Relaxed structures from a DFT study of interstitial O near the interface of SiO2 on Si3N4

They can include metastable forms and reference structures, such as a clean host or a free molecule. Learned potentials proposed many of the starting structures, and made any amorphous part.

A periodic cell (H11N81O76Si97, charge +1, net moment 1 μB), relaxed in r2SCAN:
265
Lattice="11.3 0 0 0 11.3 0 0.0291 0.0511 25.4063" pbc="T T T"
O 6.316 10.143 0.132
Si 6.902 8.63 0.239
N 1.812 6.457 0.32
Si 3.239 9.726 0.302
O 10.538 10.596 0.318
O 8.964 5.949 0.394
N 10.743 7.864 0.41
Si 9.65 2.242 0.669
O 5.004 5.923 0.803
N 4.204 8.362 0.811
O 11.114 2.922 0.901
N 1.694 9.263 0.855
Si 1.186 1.999 1.05
Si 6.132 4.797 1.089
N 3.792 11.145 1.085
N 8.327 3.095 1.281
Si 3.495 3.821 1.325
Si 5.527 10.914 1.278
Si 10.026 6.629 1.4
N 6.282 1.04 1.614
O 2.576 2.533 1.69
N 5.102 3.512 1.736
N 9.279 0.863 1.821
N 6.653 7.972 1.821
Si 1.536 6.121 1.938
Si 10.637 11.125 1.881
N 11.211 5.499 1.976
Si 7.794 1.594 2.066
N 0.695 0.876 2.217
N 2.729 4.962 2.328
N 7.124 5.281 2.43
Si 5.051 8.416 2.36
Si 1.318 9.185 2.552
Si 5.536 2.153 2.727
Si 8.054 3.891 2.789
N 10.997 9.764 2.847
N 5.223 10.052 2.798
Si 7.416 6.926 2.933
N 9.171 7.122 2.887
H 10.283 9.047 2.933
Si 3.773 11.012 2.88
N 1.483 7.533 3.048
N 7.096 2.546 3.407
Si 10.991 4.607 3.431
H 3.648 6.857 3.417
N 2.394 10.173 3.5
N 4.322 1.258 3.637
N 0.889 3.423 3.731
N 9.509 3.833 3.722
N 4.409 7.473 3.658
Si 0.718 1.696 3.818
Si 2.393 4.238 3.839
H 9.732 1.859 4.066
N 10.473 1.288 4.441
Si 9.676 6.715 4.51
N 11.172 5.983 4.623
N 6.835 7.377 4.56
N 2.424 5.665 4.724
Si 1.346 6.912 4.691
N 1.962 1.137 4.898
N 3.434 3.516 4.994
Si 3.528 1.853 5.097
N 8.454 5.545 5.082
Si 5.249 7.187 5.118
Si 1.89 10.712 5.074
H 7.437 2.445 5.176
Si 9.041 4.011 5.435
N 0.325 10.411 5.662
Si 10.28 0.31 5.764
N 9.28 7.771 5.823
N 8.077 2.697 5.944
Si 7.801 6.833 5.886
Si 3.311 4.982 5.95
N 4.88 5.646 5.984
N 1.832 7.703 6.18
N 3.066 10.143 6.224
N 8.914 10.683 6.252
H 10.845 5.009 6.363
H 5.543 10.659 6.435
N 5.058 8.253 6.516
N 4.167 1.527 6.689
N 10.163 4.315 6.652
Si 3.345 8.518 6.741
Si 9.293 9.08 6.855
Si 4.268 11.124 6.969
N 10.725 0.843 7.311
N 2.275 5.179 7.371
Si 5.818 5.247 7.378
N 7.021 6.535 7.36
Si 0.36 10.636 7.364
Si 7.47 2.473 7.525
N 6.066 3.522 7.625
Si 1.803 6.804 7.713
N 7.699 9.149 7.717
Si 7.982 10.881 7.73
Si 6.341 8.116 7.785
N 6.802 0.856 7.914
N 10.749 9.281 7.924
N 1.63 0.21 8.148
Si 4.663 2.554 8.074
Si 10.233 3.799 8.236
N 0.567 3.157 8.256
N 3.143 7.716 8.282
Si 0.525 1.494 8.395
N 8.921 2.704 8.495
Si 1.933 4.062 8.614
N 4.207 10.838 8.704
N 4.91 5.523 8.781
N 3.253 3.097 8.881
N 0.569 6.947 8.945
Si 5.658 0.379 9.221
N 8.883 11.134 9.182
Si 4.298 7.003 9.319
Si 0.188 8.597 9.28
N 5.638 8.114 9.394
Si 2.583 10.958 9.44
Si 9.404 1.443 9.559
N 10.177 4.867 9.589
H 5.273 4.981 9.557
N 5.09 1.866 9.705
N 1.631 9.553 9.86
N 11.083 1.28 9.967
N 1.643 4.797 10.165
H 9.343 4.777 10.151
Si 0.204 5.739 10.205
N 6.462 10.659 10.296
Si 3.558 2.297 10.408
N 2.411 0.99 10.698
Si 5.847 9.14 10.734
Si 8.05 11.165 10.667
N 3.777 6.494 10.885
N 10.813 8.686 10.876
N 8.433 1.559 10.951
H 8.726 7.022 11.123
Si 2.888 5.022 11.293
Si 0.622 0.896 11.381
Si 1.064 9.252 11.435
N 4.326 9.256 11.602
N 3.647 3.503 11.698
Si 9.922 7.539 11.802
N 11.142 6.263 11.867
Si 3.604 7.737 12.002
O 6.886 8.756 11.983
N 0.9 10.7 12.275
N 8.594 10.764 12.277
N 1.954 8.064 12.367
Si 9.017 1.188 12.485
N 10.727 1.598 12.617
O 2.279 5.48 12.748
Si 1.145 6.624 12.944
Si 7.322 9.954 13.049
O 5.462 4.839 13.077
Si 4.521 10.073 13.124
N 5.927 11.014 13.16
Si 4.407 3.575 13.283
N 4.69 7.338 13.429
N 9.549 8.181 13.363
O 7.905 1.706 13.573
O 5.289 2.27 13.596
H 10.176 8.95 13.592
O 3.218 10.788 13.717
Si 1.594 10.68 13.82
Si 6.405 1.188 13.954
Si 5.903 6.098 13.972
O 7.367 6.825 14.013
N 4.796 8.505 14.098
Si 0.029 1.86 14.175
O 0.961 3.166 14.344
O 1.006 0.634 14.59
O 3.451 3.759 14.609
O 0.945 6.835 14.556
Si 8.374 8.017 14.602
O 1.163 9.403 14.687
N 7.46 9.5 14.738
O 10.117 1.875 15.228
O 6.518 0.734 15.515
Si 2.128 3.336 15.481
O 5.781 5.562 15.473
Si 1.471 8.055 15.505
Si 4.551 8.511 15.846
O 3.06 7.948 15.896
Si 6.521 10.465 15.939
O 9.13 7.878 16.015
O 4.903 10.069 15.967
O 2.374 1.921 16.277
O 1.506 4.441 16.535
Si 10.192 1.903 16.842
O 5.567 7.694 16.794
O 10.446 5.842 16.856
Si 6.214 6.191 16.905
O 0.796 8.19 16.951
O 8.732 1.474 17.34
O 7.777 6.221 17.309
Si 9.281 6.871 17.28
Si 1.714 0.898 17.409
O 0.104 0.98 17.362
O 10.5 3.378 17.373
Si 0.131 4.683 17.417
O 6.822 10.307 17.52
O 1.976 10.56 17.458
O 5.474 5.236 17.916
Si 1.231 9.252 18.131
O 4.79 2.829 18.36
O 7.397 3.408 18.607
O 4.531 0.189 18.703
O 2.369 1.533 18.744
Si 8.057 1.926 18.736
O 9.648 7.561 18.706
Si 5.875 3.956 18.809
O 11.117 9.731 18.754
Si 6.053 10.946 18.827
O 0.449 5.031 18.942
Si 3.941 1.66 19.112
O 6.84 0.994 19.167
O 2.138 8.402 19.196
Si 10.014 8.887 19.596
O 9.188 1.635 19.843
O 8.621 9.644 19.866
O 6.116 9.944 20.095
O 3.87 6.537 20.196
O 5.79 4.583 20.285
Si 0.737 4.948 20.529
Si 2.542 7.449 20.477
O 4.003 2.143 20.651
O 1.865 3.796 20.693
O 1.339 6.424 20.895
Si 7.469 9.881 20.998
Si 4.856 5.61 21.122
O 10.691 8.766 21.073
Si 9.068 1.037 21.355
O 10.684 4.548 21.376
Si 3.161 3.238 21.494
O 7.797 0.044 21.648
O 10.358 0.108 21.635
O 2.93 8.428 21.715
O 3.976 4.556 21.992
O 5.798 6.573 21.985
O 7.36 8.702 22.09
O 8.981 2.428 22.178
Si 10.925 9.987 22.155
O 1.205 10.275 22.372
Si 10.09 3.558 22.556
O 2.692 2.419 22.779
Si 6.845 7.383 22.903
O 0.026 2.647 23.033
Si 2.249 9.19 22.959
O 8.104 6.426 23.269
O 10.183 9.482 23.493
Si 1.464 2.903 23.681
O 1.496 4.589 23.722
O 9.417 4.337 23.808
O 1.31 8.136 23.768
O 3.709 6.536 23.999
O 3.28 9.805 24.057
N 6.144 7.769 24.41
Si 8.342 5.35 24.47
Si 2.571 5.488 24.562
H 9.536 1.791 24.715
O 1.58 1.849 24.909
O 6.923 4.747 25.025
Si 4.725 7.162 25.138
Si 9.992 9.279 25.079
O 3.381 4.222 25.18
O 8.469 8.906 25.332
Si 1.098 7.981 25.359

A periodic cell (H11N81O76Si97, charge -1, net moment 1 μB), relaxed in r2SCAN:
265
Lattice="11.3 0 0 0 11.3 0 0.0291 0.0511 25.4063" pbc="T T T"
O 6.28 10.136 0.117
Si 6.849 8.614 0.228
N 1.777 6.455 0.329
Si 3.191 9.728 0.282
O 10.487 10.583 0.323
O 8.989 5.885 0.362
N 10.706 7.859 0.431
Si 9.623 2.25 0.667
O 4.965 5.924 0.799
N 4.162 8.364 0.799
O 11.08 2.938 0.909
N 1.655 9.264 0.858
Si 1.15 2.007 1.041
Si 6.104 4.807 1.079
N 3.758 11.147 1.065
N 8.299 3.101 1.275
Si 3.464 3.829 1.322
Si 5.492 10.915 1.259
Si 9.995 6.612 1.399
N 6.255 1.042 1.599
O 2.542 2.539 1.676
N 5.074 3.516 1.723
N 9.25 0.87 1.814
N 6.605 7.965 1.817
Si 10.607 11.129 1.88
N 11.192 5.506 1.994
Si 1.514 6.131 1.952
Si 7.765 1.6 2.057
N 0.667 0.882 2.206
N 2.705 4.965 2.332
N 7.096 5.289 2.423
Si 5.01 8.42 2.357
Si 1.292 9.195 2.558
Si 5.509 2.158 2.713
Si 8.028 3.899 2.783
N 5.19 10.061 2.78
Si 7.382 6.935 2.941
N 9.138 7.125 2.88
H 10.258 9.05 2.922
N 10.969 9.771 2.851
Si 3.742 11.025 2.867
N 1.468 7.547 3.058
N 7.068 2.55 3.394
Si 10.968 4.628 3.451
H 3.612 6.889 3.467
N 2.37 10.188 3.497
N 4.296 1.271 3.621
N 0.864 3.437 3.74
N 9.477 3.861 3.726
N 4.386 7.5 3.679
Si 0.697 1.704 3.814
Si 2.37 4.253 3.848
H 9.717 1.897 4.078
N 10.447 1.287 4.413
Si 9.649 6.748 4.518
N 11.15 6.018 4.629
N 6.816 7.413 4.564
N 2.402 5.681 4.725
Si 1.336 6.938 4.713
N 1.949 1.154 4.887
N 3.427 3.54 4.987
Si 3.514 1.876 5.095
N 8.421 5.586 5.081
Si 5.236 7.235 5.146
Si 1.883 10.726 5.085
H 7.408 2.474 5.176
Si 9.007 4.053 5.441
N 0.317 10.422 5.658
Si 10.269 0.322 5.751
N 9.265 7.804 5.838
N 8.049 2.735 5.935
Si 7.78 6.875 5.905
Si 3.305 5.012 5.953
N 4.865 5.691 6.002
N 1.849 7.729 6.193
N 3.068 10.17 6.226
H 10.816 5.058 6.347
N 8.912 10.699 6.26
H 5.548 10.7 6.403
N 5.068 8.304 6.538
N 10.137 4.365 6.641
N 4.167 1.556 6.671
Si 3.355 8.55 6.781
Si 9.298 9.108 6.894
Si 4.279 11.156 6.961
N 10.728 0.896 7.265
N 2.289 5.214 7.367
Si 5.787 5.299 7.42
N 7.005 6.578 7.381
Si 0.345 10.682 7.367
Si 7.453 2.521 7.526
N 6.047 3.571 7.623
Si 1.824 6.833 7.735
N 7.706 9.188 7.749
Si 7.987 10.931 7.748
Si 6.337 8.163 7.842
N 6.794 0.9 7.898
N 10.763 9.325 7.956
N 1.607 0.254 8.143
Si 4.662 2.577 8.074
N 0.584 3.223 8.193
Si 10.242 3.85 8.227
N 3.172 7.724 8.306
Si 0.509 1.56 8.362
N 8.903 2.779 8.475
Si 1.95 4.104 8.617
N 4.211 10.881 8.686
N 4.902 5.575 8.836
N 3.256 3.121 8.866
N 0.582 6.997 8.94
Si 5.663 0.404 9.228
N 8.89 11.232 9.176
Si 0.258 8.657 9.316
Si 4.301 7.053 9.431
N 5.636 8.17 9.446
Si 2.583 11.012 9.427
Si 9.375 1.55 9.576
N 10.217 4.899 9.582
H 5.261 5.01 9.598
N 5.096 1.897 9.696
N 11.056 1.425 9.914
N 1.741 9.556 9.854
H 9.365 4.876 10.123
N 1.694 4.859 10.154
Si 0.242 5.784 10.205
N 6.488 10.679 10.269
Si 3.569 2.347 10.414
N 2.396 1.053 10.641
Si 8.064 11.237 10.672
Si 5.914 9.161 10.825
N 10.92 8.757 10.909
N 8.398 1.647 10.962
N 3.849 6.537 11.011
H 8.815 7.121 11.028
Si 0.592 1.013 11.328
Si 2.911 5.072 11.345
Si 1.198 9.3 11.479
N 3.659 3.53 11.695
N 11.175 6.318 11.828
Si 9.982 7.604 11.777
O 7.113 8.799 11.899
N 4.524 9.184 11.874
N 0.927 10.845 12.086
N 8.747 10.839 12.222
Si 3.765 7.682 12.301
N 2.053 8.099 12.4
Si 9.066 1.275 12.483
N 10.748 1.74 12.54
O 2.228 5.508 12.761
O 5.624 4.768 12.895
Si 1.152 6.707 12.938
Si 7.502 9.989 12.996
N 6.137 11.105 13.004
Si 4.507 3.599 13.256
N 9.616 8.193 13.339
Si 4.675 10.252 13.267
O 3.312 11.095 13.417
O 5.354 2.277 13.615
H 10.246 8.942 13.614
O 8.009 1.731 13.653
N 4.634 7.072 13.734
Si 6.491 1.196 13.95
Si 5.993 5.991 13.894
O 7.436 6.793 13.889
Si 0.161 2.062 14.059
O 1.063 3.401 14.117
O 1.085 0.801 14.337
O 3.546 3.905 14.547
O 0.792 7.018 14.491
Si 8.412 7.959 14.539
N 7.618 9.486 14.642
Si 2.2 11.012 14.619
O 1.444 9.567 14.709
N 4.913 9.548 14.842
O 10.303 2.158 15.165
Si 4.493 7.95 15.224
O 6.155 5.177 15.297
Si 2.132 3.587 15.37
O 6.408 0.558 15.457
Si 1.481 8.142 15.478
Si 6.319 10.215 15.611
O 3.013 7.735 15.79
O 2.877 0.053 16.02
O 9.079 7.733 15.991
O 2.137 2.31 16.285
O 1.508 4.786 16.348
O 5.553 7.391 16.34
Si 6.249 5.959 16.705
Si 10.464 1.89 16.754
O 10.349 5.674 16.878
O 0.772 8.248 16.913
O 0.242 0.743 17.046
Si 1.901 0.752 17.198
O 8.953 1.53 17.192
O 6.229 9.928 17.209
O 7.724 6.098 17.344
Si 9.215 6.735 17.265
Si 0.245 4.707 17.39
O 10.902 3.24 17.513
O 5.44 5.073 17.744
O 1.93 10.493 18.006
Si 1.136 9.166 18.239
O 4.819 2.724 18.381
Si 8.09 1.763 18.516
O 7.376 3.231 18.545
O 2.387 1.56 18.558
Si 5.914 10.749 18.58
O 4.478 0.134 18.713
O 6.97 0.642 18.651
Si 5.888 3.87 18.72
O 9.555 7.381 18.725
O 10.961 9.572 18.792
O 0.568 5.147 18.917
Si 3.887 1.595 19.064
O 1.918 8.153 19.276
Si 9.892 8.713 19.6
O 9.091 1.496 19.753
O 8.508 9.495 19.819
O 6.023 9.816 19.915
O 5.819 4.583 20.172
O 3.829 6.466 20.214
Si 0.715 4.883 20.501
Si 2.473 7.324 20.536
O 3.918 2.029 20.63
O 1.797 3.691 20.681
Si 7.323 9.808 20.873
Si 4.851 5.524 21.065
O 1.337 6.277 21.084
O 10.524 8.616 21.113
Si 8.953 0.937 21.256
O 10.617 4.452 21.277
Si 3.112 3.149 21.451
O 7.634 11.291 21.503
O 10.21 11.286 21.612
O 2.892 8.354 21.739
O 3.987 4.441 21.916
O 5.769 6.453 22.005
O 7.2 8.684 22.036
O 8.928 2.33 22.098
Si 10.809 9.878 22.12
O 1.096 10.182 22.311
Si 10.013 3.485 22.467
O 2.643 2.396 22.785
Si 6.775 7.357 22.875
Si 2.175 9.151 22.932
O 11.261 2.626 23.017
O 8.078 6.467 23.28
O 10.118 9.434 23.511
Si 1.401 2.887 23.656
O 9.311 4.293 23.699
O 1.437 4.569 23.738
O 1.252 8.112 23.781
O 3.657 6.519 23.993
O 3.191 9.805 24.037
Si 8.317 5.34 24.431
N 6.088 7.758 24.395
Si 2.515 5.477 24.559
H 9.516 1.8 24.711
O 1.515 1.843 24.899
O 6.895 4.762 25.017
Si 4.672 7.154 25.126
Si 9.944 9.259 25.092
O 3.344 4.224 25.179
Si 1.057 7.976 25.37
O 8.425 8.876 25.367

A periodic cell (H11N81O76Si97, charge +2), relaxed in r2SCAN:
265
Lattice="11.3 0 0 0 11.3 0 0.0291 0.0511 25.4063" pbc="T T T"
O 6.32 10.131 0.129
Si 6.912 8.621 0.233
N 1.823 6.454 0.315
Si 3.239 9.713 0.292
O 10.55 10.59 0.312
O 8.958 5.943 0.407
N 10.748 7.86 0.414
Si 9.662 2.231 0.648
O 5.008 5.927 0.816
N 4.211 8.354 0.81
O 11.115 2.923 0.909
N 1.698 9.255 0.855
Si 1.188 1.999 1.046
Si 6.127 4.791 1.082
N 3.795 11.13 1.091
N 8.329 3.074 1.251
Si 3.498 3.816 1.322
Si 5.529 10.904 1.266
Si 10.036 6.622 1.392
N 6.278 1.03 1.606
O 2.576 2.531 1.698
N 5.104 3.506 1.739
N 9.289 0.855 1.828
N 6.663 7.969 1.831
Si 1.552 6.122 1.931
Si 10.648 11.114 1.868
Si 7.795 1.576 2.04
N 11.224 5.504 1.975
N 0.693 0.879 2.22
N 2.74 4.96 2.329
N 7.128 5.263 2.431
Si 5.054 8.399 2.353
Si 1.325 9.18 2.548
Si 5.541 2.146 2.722
Si 8.058 3.868 2.747
N 11.004 9.761 2.85
N 5.218 10.041 2.791
Si 7.43 6.905 2.912
N 9.178 7.091 2.909
H 10.29 9.043 2.92
Si 3.772 11.013 2.882
N 1.499 7.531 3.047
N 7.111 2.53 3.39
Si 10.999 4.618 3.421
H 3.685 6.822 3.413
N 2.397 10.172 3.5
N 4.329 1.252 3.639
N 0.889 3.432 3.737
N 9.498 3.864 3.699
N 4.435 7.451 3.663
Si 0.717 1.703 3.815
Si 2.4 4.239 3.836
H 9.695 1.648 3.912
N 10.472 1.315 4.457
Si 9.706 6.733 4.531
N 11.191 5.985 4.633
N 6.866 7.271 4.58
N 2.442 5.666 4.725
Si 1.368 6.916 4.686
N 1.958 1.141 4.898
N 3.434 3.512 4.997
Si 3.53 1.849 5.098
Si 5.255 7.139 5.128
Si 1.891 10.714 5.071
H 7.418 2.41 5.169
N 8.538 5.532 5.218
Si 9.056 3.926 5.397
N 0.33 10.406 5.664
Si 10.285 0.307 5.76
N 9.283 7.791 5.833
N 8.056 2.668 5.936
Si 7.829 6.837 5.948
Si 3.307 4.971 5.958
N 4.88 5.632 6.008
N 1.841 7.709 6.175
N 3.076 10.147 6.218
H 10.917 4.908 6.29
N 8.915 10.692 6.258
N 5.072 8.232 6.507
H 5.543 10.639 6.454
N 10.213 4.241 6.602
N 4.174 1.524 6.686
Si 3.348 8.524 6.732
Si 9.304 9.099 6.875
Si 4.269 11.126 6.98
N 10.737 0.855 7.295
N 2.264 5.184 7.367
Si 5.816 5.242 7.411
N 7.022 6.535 7.396
Si 0.371 10.643 7.364
Si 7.454 2.467 7.528
N 6.06 3.521 7.63
Si 1.803 6.816 7.712
N 7.704 9.154 7.723
Si 7.98 10.891 7.741
Si 6.35 8.12 7.821
N 6.795 0.858 7.918
N 10.751 9.297 7.93
N 1.633 0.221 8.15
Si 4.652 2.551 8.08
N 0.543 3.177 8.248
Si 10.212 3.813 8.243
N 3.159 7.717 8.27
Si 0.521 1.497 8.396
N 8.91 2.717 8.486
Si 1.93 4.08 8.621
N 4.202 10.841 8.708
N 4.9 5.525 8.8
N 3.233 3.093 8.874
N 0.573 6.964 8.938
Si 5.649 0.381 9.236
N 8.885 11.155 9.185
Si 4.294 7.009 9.346
Si 0.193 8.612 9.291
N 5.635 8.12 9.408
Si 2.581 10.967 9.453
Si 9.394 1.466 9.574
N 10.157 4.91 9.554
H 5.239 4.973 9.581
N 5.078 1.871 9.704
N 1.634 9.558 9.858
N 11.083 1.309 9.963
H 9.307 4.863 10.1
N 1.623 4.799 10.162
Si 0.196 5.762 10.204
N 6.466 10.659 10.289
Si 3.548 2.307 10.419
N 2.4 1.002 10.694
Si 8.047 11.175 10.681
Si 5.842 9.148 10.762
N 3.751 6.501 10.892
N 10.814 8.701 10.875
N 8.425 1.575 10.956
H 8.719 7.051 11.112
Si 2.871 5.026 11.306
Si 0.615 0.905 11.396
Si 1.07 9.257 11.444
N 4.323 9.259 11.61
N 3.636 3.511 11.696
Si 9.91 7.561 11.805
N 11.128 6.278 11.854
Si 3.611 7.733 12.04
O 6.902 8.772 11.983
N 0.905 10.709 12.271
N 8.595 10.78 12.28
N 1.947 8.063 12.363
Si 9.012 1.204 12.498
N 10.727 1.612 12.613
O 2.241 5.47 12.747
Si 1.13 6.633 12.95
O 5.452 4.85 13.062
Si 7.324 9.966 13.065
Si 4.535 10.064 13.152
N 5.934 11.028 13.152
Si 4.407 3.589 13.291
N 4.679 7.33 13.427
N 9.546 8.197 13.363
O 7.899 1.724 13.574
O 5.284 2.278 13.59
H 10.189 8.947 13.61
O 3.227 10.812 13.701
Si 1.608 10.69 13.822
Si 6.399 1.198 13.96
Si 5.892 6.121 13.955
O 7.365 6.843 14.002
N 4.801 8.53 14.099
Si 0.027 1.868 14.181
O 0.949 3.178 14.352
O 1.01 0.645 14.58
O 3.441 3.768 14.606
O 0.925 6.848 14.555
Si 8.369 8.023 14.606
O 1.176 9.41 14.678
N 7.47 9.517 14.746
O 10.106 1.857 15.221
O 6.512 0.741 15.517
Si 2.122 3.345 15.488
O 5.796 5.558 15.452
Si 1.468 8.062 15.509
Si 4.537 8.516 15.825
O 3.048 7.941 15.908
Si 6.512 10.471 15.947
O 9.134 7.882 16.011
O 4.896 10.077 15.967
O 2.369 1.929 16.277
O 1.503 4.45 16.54
Si 10.183 1.902 16.838
O 5.56 7.696 16.769
O 10.445 5.853 16.862
Si 6.209 6.196 16.886
O 0.778 8.209 16.946
O 8.727 1.468 17.345
O 10.486 3.384 17.347
O 7.77 6.23 17.304
Si 9.275 6.876 17.28
Si 1.71 0.907 17.411
O 0.1 0.988 17.361
Si 0.122 4.685 17.414
O 6.816 10.311 17.526
O 1.972 10.569 17.458
O 5.469 5.239 17.899
Si 1.224 9.263 18.127
O 4.785 2.832 18.353
O 7.391 3.409 18.599
O 4.524 0.191 18.706
O 2.365 1.542 18.745
Si 8.049 1.928 18.736
O 9.64 7.569 18.706
Si 5.87 3.962 18.793
O 11.113 9.744 18.758
Si 6.045 10.948 18.832
O 0.432 5.013 18.947
Si 3.938 1.665 19.108
O 6.835 0.994 19.176
O 2.128 8.406 19.191
Si 10.009 8.894 19.592
O 9.178 1.646 19.85
O 8.619 9.653 19.874
O 6.109 9.945 20.101
O 3.868 6.544 20.194
O 5.784 4.587 20.273
Si 0.731 4.946 20.529
Si 2.536 7.45 20.465
O 4.004 2.148 20.649
O 1.855 3.793 20.708
O 1.336 6.423 20.89
Si 7.463 9.886 20.999
Si 4.853 5.61 21.112
O 10.689 8.771 21.071
Si 9.056 1.04 21.357
O 10.682 4.552 21.391
Si 3.163 3.24 21.49
O 10.35 0.115 21.645
O 7.79 0.045 21.66
O 2.923 8.428 21.71
O 3.974 4.561 21.991
O 5.798 6.565 21.989
O 7.359 8.705 22.096
Si 10.918 9.991 22.147
O 8.974 2.427 22.192
O 1.197 10.281 22.385
Si 10.088 3.554 22.557
O 2.701 2.419 22.783
Si 6.85 7.378 22.891
Si 2.244 9.19 22.947
O 11.322 2.64 23.043
O 8.111 6.426 23.274
O 10.178 9.474 23.489
Si 1.465 2.895 23.671
O 1.495 4.581 23.733
O 9.423 4.327 23.827
O 1.311 8.133 23.766
O 3.717 6.531 23.997
O 3.28 9.796 24.055
N 6.157 7.755 24.414
Si 8.346 5.346 24.467
Si 2.578 5.479 24.551
H 9.562 1.754 24.704
O 1.584 1.846 24.91
O 6.924 4.746 25.029
Si 4.732 7.153 25.129
Si 9.998 9.274 25.069
O 3.396 4.221 25.181
Si 1.103 7.973 25.351
O 8.481 8.906 25.362
